Relaxed structures from a DFT study of one added water molecule (whole or as two hydroxyls) in amorphous In-Ga-Zn oxide (In:Ga:Zn = 2:1:1)

They can include metastable forms and reference structures, such as a clean host or a free molecule. Learned potentials proposed many of the starting structures, and made any amorphous part.

A periodic cell (Ga18H2In36O100Zn18), relaxed in r2SCAN:
174
Lattice="12.9428 0 0 0 12.9428 0 0 0 12.9428" pbc="T T T"
O 4.443 3.197 0.011
O 3.298 5.814 0.008
O 8.722 11.639 0.034
O 1.796 2.697 0.221
O 9.137 4.02 0.155
O 6.99 8.902 0.184
In 12.35 9.31 0.536
O 2.403 12.554 0.476
O 10.056 0.988 0.639
O 9.989 8.721 0.718
Zn 5.481 10.094 0.749
In 3.588 1.378 0.852
O 12.196 2.99 0.893
In 1.377 6.333 0.935
Zn 6.998 7.143 0.88
Zn 8.486 9.948 0.947
In 4.926 4.943 1.148
O 3.658 9.534 1.287
O 11.182 11.294 1.307
O 6.057 11.778 1.425
Zn 2.625 11.204 1.816
Ga 8.734 4.578 1.91
Zn 9.377 12.377 1.936
In 7.052 2.074 2.037
Ga 0.851 2.948 1.964
O 12.413 7.747 1.989
O 0.826 10.323 2.038
O 10.714 5.212 2.056
O 5.483 6.877 2.088
In 10.797 2.111 2.185
O 6.739 4.22 2.245
O 8.283 6.411 2.241
In 10.288 7.275 2.243
O 0.919 4.773 2.3
O 5.04 1.764 2.422
Ga 12.39 11.546 2.644
O 2.349 2.062 2.731
O 8.978 2.941 2.805
O 3.683 4.769 2.796
O 2.264 7.113 2.812
O 8.438 10.643 2.841
O 7.798 0.323 2.932
In 4.14 8.2 3.013
Ga 6.75 11.592 3.106
O 0.332 0.087 3.17
In 0.926 8.676 3.282
O 10.547 0.384 3.441
O 3.104 12.139 3.444
O 12.406 2.737 3.481
Zn 11.963 4.671 3.54
O 5.48 9.855 3.46
Ga 2.041 5.368 3.662
In 6.491 5.853 3.693
Ga 2.013 0.598 3.813
In 4.202 3.081 3.829
O 11.687 10.511 3.977
O 10.135 7.796 4.295
In 9.645 10.09 4.514
O 0.244 5.774 4.635
O 2.821 9.247 4.604
In 8.851 0.953 4.654
O 5.093 7.188 4.721
In 12.141 0.982 4.82
O 6.067 12.105 4.794
In 4.157 10.988 4.854
H 9.601 4.866 5.009
Zn 6.206 8.761 4.957
O 2.645 4.438 5.138
O 5.485 4.457 5.07
O 10.538 4.553 5.087
O 7.994 5.533 5.239
Zn 11.735 7.295 5.205
O 0.245 8.608 5.159
O 7.281 2.26 5.287
O 1.293 1.365 5.411
H 10.497 3.63 5.433
Zn 5.813 0.969 5.524
O 4.078 1.8 5.452
O 7.964 9.191 5.485
O 8.845 11.972 5.635
Zn 8.76 7.367 5.718
O 10.424 1.84 5.793
Ga 12.478 10.35 5.753
Ga 7.062 3.982 5.948
O 12.589 12.206 6.082
In 4.146 5.81 6.201
Ga 2.098 8.668 6.279
O 5.413 9.933 6.38
O 10.803 9.861 6.378
O 3.094 11.943 6.396
In 2.48 2.809 6.51
Ga 0.656 5.706 6.463
O 2.199 6.797 6.481
In 7.17 11.057 6.659
Zn 1.368 12.715 6.686
O 12.106 6.721 7.019
O 0.832 9.822 7.15
Zn 10.197 11.519 7.073
O 5.93 12.918 7.399
O 0.896 4.204 7.544
O 5.342 6.957 7.528
Ga 9.968 1.704 7.583
O 3.678 4.229 7.66
O 8.85 7.563 7.66
Ga 4.066 12.777 7.71
O 6.86 4.369 7.759
Ga 5.029 8.793 7.84
O 3.222 8.992 7.804
Zn 12.597 8.356 7.944
O 2.672 1.175 7.957
O 8.172 1.816 8.055
O 10.441 0.054 8.182
O 8.654 10.793 8.235
O 10.423 3.321 8.26
In 7.207 6.473 8.395
Zn 5.209 3.665 8.688
Ga 6.817 0.879 8.848
Zn 10.549 6.512 8.779
Ga 9.133 9.085 8.775
O 12.922 1.685 8.945
Zn 8.537 3.654 8.902
Zn 2.278 4.863 8.871
O 6.468 9.19 8.859
O 10.936 8.609 8.998
In 2.093 10.313 8.999
O 3.879 11.563 9.035
In 12.21 3.741 9.194
O 5.409 1.884 9.433
O 8.934 5.534 9.398
O 0.387 11.529 9.357
Ga 1.74 1.511 9.524
O 12.163 5.776 9.593
O 0.809 8.599 9.611
In 11.858 0.067 9.707
Zn 9.034 12.152 9.808
O 1.537 3.215 10.329
In 12.198 9.906 10.307
O 7.28 12.776 10.28
O 2.413 5.927 10.397
O 6.642 6.759 10.363
O 4.663 4.257 10.514
O 10.647 11.255 10.517
O 8.705 8.841 10.631
O 7.738 3.334 10.744
O 2.309 0.428 10.84
O 10.036 0.751 10.796
In 0.491 6.882 10.851
In 6.527 9.017 10.928
In 4.117 12.129 10.99
In 4.707 6.255 11.119
O 11.334 3.37 11.208
O 4.509 8.274 11.248
O 2.514 10.712 11.212
In 8.027 5.362 11.384
In 5.823 2.541 11.463
O 11.728 8.298 11.658
O 12.681 0.38 11.77
In 2.79 4.093 11.79
Ga 9.907 8.113 11.835
O 5.637 10.832 11.76
Ga 1.279 12.14 11.925
In 9.209 2.211 11.966
In 0.068 2.395 11.992
O 4.938 0.652 12.178
O 9.7 6.347 12.182
O 12.905 10.801 12.155
In 2.965 9.03 12.297
O 0.172 5.449 12.421
In 10.781 12.281 12.405
In 6.867 12.511 12.476
O 6.327 5.676 12.663
O 1.242 8.053 12.691
In 11.151 4.841 12.802
O 7.3 1.667 12.91

A periodic cell (Ga18H2In36O100Zn18), relaxed in HSE06:
174
Lattice="12.9428 0 0 0 12.9428 0 0 0 12.9428" pbc="T T T"
O 3.307 5.777 0.001
O 8.711 11.655 0.045
O 9.161 4.009 0.147
O 1.795 2.705 0.191
O 6.983 8.906 0.196
In 12.357 9.3 0.536
O 2.418 12.554 0.466
O 10.05 0.993 0.65
O 9.96 8.697 0.73
In 3.592 1.38 0.837
Zn 5.479 10.1 0.76
O 12.2 2.973 0.886
In 1.412 6.308 0.914
Zn 6.988 7.143 0.889
Zn 8.485 9.958 0.954
In 4.935 4.926 1.142
O 3.655 9.531 1.289
O 11.186 11.292 1.293
O 6.069 11.782 1.43
Zn 2.618 11.206 1.816
Ga 0.85 2.953 1.944
Ga 8.743 4.585 1.893
Zn 9.371 12.394 1.945
In 7.052 2.082 2.033
O 10.719 5.225 2.044
O 12.392 7.783 2.006
O 5.475 6.86 2.093
O 0.822 10.318 2.054
In 10.792 2.123 2.182
O 6.739 4.218 2.234
O 8.287 6.403 2.24
O 0.931 4.772 2.286
In 10.287 7.276 2.256
O 5.04 1.783 2.402
Ga 12.383 11.533 2.639
O 2.342 2.053 2.693
O 8.977 2.953 2.781
O 3.682 4.75 2.779
O 2.273 7.108 2.796
O 8.442 10.668 2.854
O 7.79 0.351 2.951
In 4.148 8.193 3.016
Ga 6.761 11.616 3.109
O 0.313 0.082 3.159
In 0.942 8.66 3.265
O 10.533 0.417 3.445
O 3.086 12.139 3.449
O 12.403 2.736 3.466
Zn 11.967 4.669 3.538
O 5.465 9.852 3.46
Ga 2.046 5.365 3.65
In 6.493 5.842 3.684
Ga 1.993 0.602 3.778
In 4.207 3.082 3.817
O 11.652 10.549 3.987
O 10.14 7.801 4.299
In 9.641 10.097 4.523
O 0.253 5.778 4.623
O 2.837 9.24 4.605
In 8.855 0.958 4.668
O 5.111 7.181 4.711
In 12.141 0.983 4.806
In 4.158 10.987 4.839
O 6.059 12.103 4.79
H 9.598 4.846 5.009
Zn 6.196 8.775 4.958
O 2.655 4.452 5.129
O 5.489 4.461 5.056
O 10.529 4.531 5.083
O 0.253 8.65 5.13
O 7.99 5.532 5.228
Zn 11.758 7.323 5.2
O 7.295 2.261 5.307
O 1.303 1.387 5.378
O 4.093 1.833 5.446
H 10.493 3.614 5.434
Zn 5.816 0.972 5.532
O 7.965 9.201 5.471
O 8.831 11.982 5.647
Zn 8.759 7.374 5.722
Ga 12.478 10.37 5.747
O 10.434 1.819 5.808
Ga 7.06 3.99 5.939
O 12.624 12.22 6.056
In 4.151 5.818 6.192
Ga 2.101 8.679 6.276
O 5.422 9.94 6.391
O 10.812 9.878 6.379
O 3.119 11.95 6.376
In 2.493 2.823 6.493
Ga 0.672 5.716 6.451
O 2.211 6.809 6.458
Zn 1.401 12.744 6.641
In 7.17 11.058 6.65
O 12.136 6.736 7.003
O 0.827 9.815 7.148
Zn 10.169 11.512 7.093
O 5.925 12.919 7.409
O 0.904 4.208 7.526
O 5.345 6.966 7.513
Ga 9.982 1.692 7.598
O 3.684 4.238 7.646
O 6.864 4.372 7.749
O 8.801 7.575 7.668
Ga 4.064 12.765 7.71
Ga 5.022 8.797 7.845
O 3.217 9.006 7.81
O 2.668 1.177 7.938
Zn 12.576 8.368 7.95
O 8.188 1.801 8.073
O 10.455 0.045 8.204
O 8.632 10.781 8.24
O 10.433 3.306 8.274
In 7.19 6.463 8.397
Zn 5.209 3.673 8.685
Zn 10.543 6.514 8.831
Ga 9.103 9.074 8.794
Ga 6.819 0.877 8.852
Zn 8.541 3.646 8.905
Zn 2.279 4.839 8.877
O 6.427 9.191 8.9
O 12.919 1.682 8.991
O 10.909 8.6 9.012
In 2.07 10.302 9.008
O 3.839 11.577 9.043
In 12.213 3.738 9.196
O 5.427 1.896 9.437
O 8.919 5.532 9.392
O 0.366 11.501 9.379
Ga 1.75 1.503 9.516
O 12.179 5.77 9.582
O 0.786 8.596 9.625
In 11.866 0.055 9.729
Zn 9.045 12.161 9.82
O 1.584 3.208 10.303
In 12.184 9.898 10.331
O 7.291 12.788 10.288
O 2.408 5.919 10.402
O 6.629 6.741 10.357
O 4.669 4.264 10.515
O 10.651 11.263 10.548
O 8.687 8.831 10.649
O 2.295 0.407 10.828
O 10.047 0.764 10.822
O 7.739 3.335 10.761
In 0.498 6.873 10.848
In 6.511 9.011 10.95
In 4.104 12.115 10.995
In 4.712 6.246 11.135
O 11.388 3.383 11.203
O 2.523 10.694 11.214
O 4.517 8.25 11.31
In 8.019 5.362 11.373
In 5.825 2.531 11.457
O 11.713 8.305 11.675
O 12.679 0.364 11.787
In 2.81 4.075 11.771
O 5.631 10.837 11.763
Ga 9.895 8.104 11.853
Ga 1.279 12.127 11.927
In 9.184 2.197 11.985
In 0.071 2.373 11.989
O 9.7 6.329 12.147
O 4.933 0.645 12.161
O 12.933 10.774 12.164
In 2.961 9.029 12.309
O 0.151 5.483 12.431
In 10.765 12.295 12.419
In 6.856 12.505 12.475
O 6.333 5.674 12.664
O 1.256 8.035 12.7
In 11.154 4.838 12.79
O 7.286 1.659 12.914
O 4.452 3.186 12.938

A periodic cell (Ga18H2In36O100Zn18), relaxed in r2SCAN:
174
Lattice="12.9428 0 0 0 12.9428 0 0 0 12.9428" pbc="T T T"
O 3.242 5.763 0
O 8.704 11.61 0.028
O 9.114 3.998 0.117
O 1.766 2.655 0.182
O 6.954 8.89 0.18
In 12.326 9.283 0.528
O 2.364 12.518 0.468
O 10.033 0.972 0.602
O 9.976 8.679 0.734
In 3.573 1.323 0.804
Zn 5.449 10.076 0.76
O 12.177 2.999 0.851
In 1.291 6.35 0.876
Zn 6.961 7.129 0.856
Zn 8.462 9.914 0.944
In 4.929 4.903 1.081
O 3.621 9.511 1.275
O 11.156 11.261 1.283
O 6.049 11.758 1.416
Zn 2.561 11.157 1.81
Ga 0.854 2.896 1.91
Ga 8.716 4.553 1.881
O 12.44 7.657 1.93
Zn 9.374 12.322 1.928
In 7.085 2.028 2.004
O 10.698 5.192 2.031
O 5.431 6.828 2.043
In 10.785 2.079 2.148
O 0.776 10.259 2.053
O 6.719 4.169 2.202
O 8.261 6.376 2.194
O 5.07 1.661 2.34
O 0.959 4.744 2.267
In 10.273 7.257 2.285
Ga 12.353 11.523 2.628
O 2.365 2.031 2.691
O 8.979 2.925 2.766
O 3.798 4.636 2.799
O 2.268 7.052 2.767
O 8.423 10.599 2.838
O 7.806 0.283 2.916
In 4.127 8.189 2.999
O 0.31 0.07 3.114
Ga 6.748 11.558 3.094
Zn 12.08 4.669 3.332
In 0.875 8.588 3.297
O 10.546 0.35 3.391
O 12.401 2.722 3.423
O 5.486 9.821 3.424
O 3.094 12.12 3.402
Ga 2.242 5.295 3.494
In 6.486 5.821 3.643
Ga 1.989 0.563 3.763
In 4.31 2.922 3.78
O 11.643 10.487 3.955
O 10.13 7.841 4.274
O 2.765 9.263 4.512
In 9.615 9.993 4.524
In 8.843 0.873 4.649
O 12.795 5.718 4.718
O 5.142 7.174 4.671
In 12.122 0.981 4.786
In 4.154 10.966 4.809
O 6.054 12.069 4.77
Zn 6.249 8.738 4.921
O 5.415 4.392 5.034
O 2.309 4.414 5.092
O 7.252 2.22 5.234
O 7.863 5.525 5.231
O 0.173 8.528 5.174
O 1.287 1.309 5.366
O 4.084 1.755 5.447
Zn 11.661 7.167 5.388
Zn 5.835 0.903 5.549
O 7.973 9.125 5.538
O 8.823 11.887 5.634
Ga 12.468 10.343 5.674
O 10.399 1.729 5.76
Zn 8.814 7.23 5.821
Ga 7.044 3.949 5.89
O 2.401 6.8 6.02
O 12.543 12.197 6.027
Ga 0.988 5.532 6.176
In 4.261 5.833 6.171
Ga 2.079 8.637 6.207
O 5.37 9.886 6.328
O 3.097 11.932 6.349
H 10.411 5.215 6.449
O 10.864 9.809 6.431
In 2.469 2.749 6.467
O 10.41 6.163 6.639
Zn 1.346 12.616 6.603
In 7.156 10.948 6.714
O 0.878 9.909 7.04
Zn 10.197 11.489 7.055
O 0.044 6.818 7.274
O 5.912 12.87 7.392
Ga 9.949 1.68 7.533
O 0.931 4.135 7.488
O 3.662 4.242 7.563
O 5.296 6.983 7.576
O 6.794 4.318 7.711
Ga 4.042 12.759 7.682
O 8.589 7.695 7.784
Ga 4.966 8.823 7.839
O 3.147 8.917 7.777
O 2.679 1.167 7.94
Zn 12.497 8.618 7.866
O 8.148 1.778 8.029
H 12.659 6.315 8.092
O 10.417 0.037 8.168
O 10.385 3.319 8.181
O 8.659 10.807 8.259
In 7.125 6.395 8.387
Zn 5.148 3.621 8.636
Zn 10.338 6.495 8.679
Ga 6.787 0.847 8.828
Zn 2.259 4.809 8.834
O 12.903 1.666 8.919
Zn 8.479 3.593 8.865
Ga 9.091 9.111 8.851
O 6.299 9.427 8.885
O 10.889 8.546 8.973
In 2.059 10.294 8.965
O 3.825 11.541 8.996
In 12.18 3.709 9.116
O 0.344 11.506 9.322
O 5.368 1.853 9.396
O 8.83 5.46 9.381
O 12.101 5.788 9.406
Ga 1.725 1.488 9.49
O 0.761 8.643 9.598
In 11.838 0.05 9.679
Zn 9.015 12.175 9.781
O 1.522 3.197 10.293
O 2.36 5.911 10.342
O 6.591 6.798 10.345
In 12.167 9.901 10.329
O 7.256 12.783 10.283
O 4.622 4.248 10.465
O 10.617 11.241 10.504
O 7.688 3.298 10.723
O 8.663 8.88 10.687
O 2.287 0.417 10.82
O 10.023 0.748 10.769
In 0.437 6.885 10.762
In 6.47 9.021 10.913
In 4.094 12.099 10.947
O 11.332 3.384 11.133
In 4.652 6.25 11.069
O 4.459 8.257 11.244
O 2.479 10.709 11.185
In 5.788 2.499 11.423
In 7.976 5.338 11.357
O 11.687 8.28 11.645
O 12.655 0.366 11.743
In 2.76 4.068 11.759
O 5.587 10.818 11.769
In 9.159 2.179 11.939
In 0.033 2.385 11.941
Ga 9.867 8.098 11.851
Ga 1.255 12.13 11.907
O 4.91 0.62 12.141
O 9.665 6.32 12.115
O 12.88 10.793 12.16
O 0.112 5.459 12.342
In 2.928 9.039 12.282
In 10.756 12.262 12.387
In 6.842 12.473 12.466
O 6.295 5.664 12.617
O 1.205 8.05 12.621
In 11.105 4.827 12.746
O 7.273 1.631 12.88
O 4.412 3.16 12.91

A periodic cell (Ga18H2In36O100Zn18), relaxed in HSE06:
174
Lattice="12.9428 0 0 0 12.9428 0 0 0 12.9428" pbc="T T T"
O 3.241 5.732 0.002
O 8.694 11.624 0.037
O 9.137 3.983 0.109
O 1.763 2.66 0.153
O 6.954 8.891 0.196
In 12.341 9.27 0.525
O 2.379 12.517 0.459
O 10.022 0.977 0.614
O 9.963 8.661 0.741
In 3.577 1.324 0.789
O 12.18 2.981 0.839
Zn 5.449 10.08 0.772
In 1.301 6.34 0.864
Zn 6.952 7.125 0.867
Zn 8.47 9.923 0.95
In 4.935 4.889 1.075
O 3.621 9.507 1.279
O 11.162 11.262 1.271
O 6.059 11.76 1.422
Zn 2.558 11.157 1.812
Ga 0.851 2.896 1.887
Ga 8.725 4.558 1.864
O 12.441 7.673 1.933
Zn 9.371 12.338 1.938
In 7.085 2.035 2
O 10.706 5.201 2.016
In 10.781 2.092 2.142
O 5.422 6.812 2.052
O 0.774 10.247 2.066
O 6.718 4.166 2.195
O 8.266 6.366 2.191
O 5.07 1.675 2.324
O 0.967 4.741 2.254
In 10.277 7.252 2.283
Ga 12.352 11.507 2.621
O 2.356 2.02 2.653
O 8.979 2.936 2.747
O 3.799 4.611 2.781
O 2.274 7.044 2.764
O 8.428 10.622 2.848
O 7.798 0.31 2.934
In 4.132 8.183 3.003
O 0.294 0.063 3.102
Ga 6.759 11.582 3.097
Zn 12.088 4.665 3.325
In 0.886 8.574 3.293
O 10.533 0.383 3.393
O 12.396 2.718 3.406
O 5.467 9.817 3.432
O 3.075 12.116 3.413
Ga 2.254 5.282 3.473
In 6.483 5.809 3.636
Ga 1.971 0.567 3.73
In 4.321 2.919 3.768
O 11.623 10.515 3.963
O 10.132 7.85 4.257
O 2.777 9.252 4.519
In 9.62 9.993 4.522
In 8.848 0.886 4.658
O 12.787 5.715 4.721
O 5.149 7.167 4.663
In 12.123 0.976 4.771
In 4.155 10.963 4.8
O 6.048 12.069 4.767
Zn 6.236 8.746 4.929
O 5.413 4.4 5.026
O 2.311 4.432 5.082
O 7.855 5.527 5.214
O 0.173 8.55 5.156
O 1.294 1.333 5.333
O 7.264 2.224 5.256
O 4.093 1.786 5.439
Zn 11.664 7.176 5.378
O 7.975 9.136 5.518
Zn 5.836 0.908 5.559
O 8.814 11.902 5.637
Ga 12.469 10.354 5.674
O 10.412 1.696 5.778
Zn 8.809 7.235 5.817
Ga 7.039 3.961 5.884
O 2.403 6.804 6.047
O 12.584 12.205 6
Ga 0.989 5.537 6.17
In 4.262 5.842 6.167
Ga 2.082 8.643 6.214
O 5.388 9.898 6.346
O 3.12 11.935 6.334
H 10.397 5.24 6.446
O 10.864 9.829 6.423
In 2.476 2.764 6.451
O 10.4 6.182 6.638
Zn 1.38 12.654 6.567
In 7.167 10.957 6.682
O 0.872 9.896 7.045
Zn 10.171 11.487 7.068
O 0.03 6.821 7.26
O 5.904 12.879 7.402
Ga 9.957 1.669 7.548
O 0.938 4.134 7.472
O 3.667 4.247 7.551
O 5.303 6.99 7.558
O 6.8 4.33 7.703
Ga 4.04 12.747 7.683
O 8.56 7.7 7.785
Ga 4.966 8.825 7.847
O 3.15 8.939 7.782
O 2.667 1.163 7.918
Zn 12.494 8.616 7.879
O 8.161 1.768 8.049
H 12.654 6.317 8.073
O 10.428 0.029 8.19
O 10.394 3.308 8.185
O 8.631 10.8 8.259
In 7.114 6.4 8.397
Zn 5.152 3.636 8.635
Zn 10.336 6.497 8.682
Ga 6.787 0.849 8.834
Zn 2.263 4.788 8.84
Zn 8.483 3.593 8.868
Ga 9.065 9.105 8.861
O 6.271 9.394 8.934
O 12.9 1.667 8.969
O 10.869 8.559 8.977
In 2.041 10.288 8.973
O 3.791 11.555 9.007
In 12.181 3.71 9.111
O 0.326 11.482 9.344
O 5.383 1.87 9.4
O 8.819 5.463 9.378
O 12.114 5.786 9.391
Ga 1.735 1.481 9.483
O 0.742 8.641 9.61
In 11.844 0.04 9.7
Zn 9.024 12.183 9.789
O 1.576 3.19 10.27
O 2.353 5.907 10.348
O 6.578 6.775 10.348
In 12.154 9.897 10.349
O 7.268 12.799 10.292
O 4.623 4.257 10.469
O 10.621 11.253 10.533
O 7.686 3.3 10.741
O 8.653 8.865 10.698
O 2.274 0.394 10.808
O 10.034 0.765 10.794
In 0.443 6.876 10.756
In 6.461 9.007 10.942
In 4.083 12.084 10.956
O 11.393 3.403 11.121
In 4.655 6.24 11.089
O 2.489 10.691 11.189
In 7.969 5.337 11.347
O 4.474 8.23 11.319
In 5.786 2.492 11.417
In 2.773 4.057 11.748
O 11.677 8.285 11.655
O 12.653 0.35 11.761
O 5.585 10.82 11.773
In 0.037 2.363 11.932
Ga 9.862 8.086 11.86
Ga 1.256 12.117 11.909
In 9.127 2.161 11.958
O 4.904 0.614 12.126
O 9.66 6.305 12.098
O 12.905 10.768 12.168
In 2.927 9.037 12.295
O 0.09 5.495 12.351
In 10.74 12.277 12.4
In 6.832 12.467 12.467
O 6.302 5.658 12.622
O 1.219 8.038 12.625
In 11.108 4.821 12.729
O 7.255 1.622 12.885
O 4.418 3.152 12.896
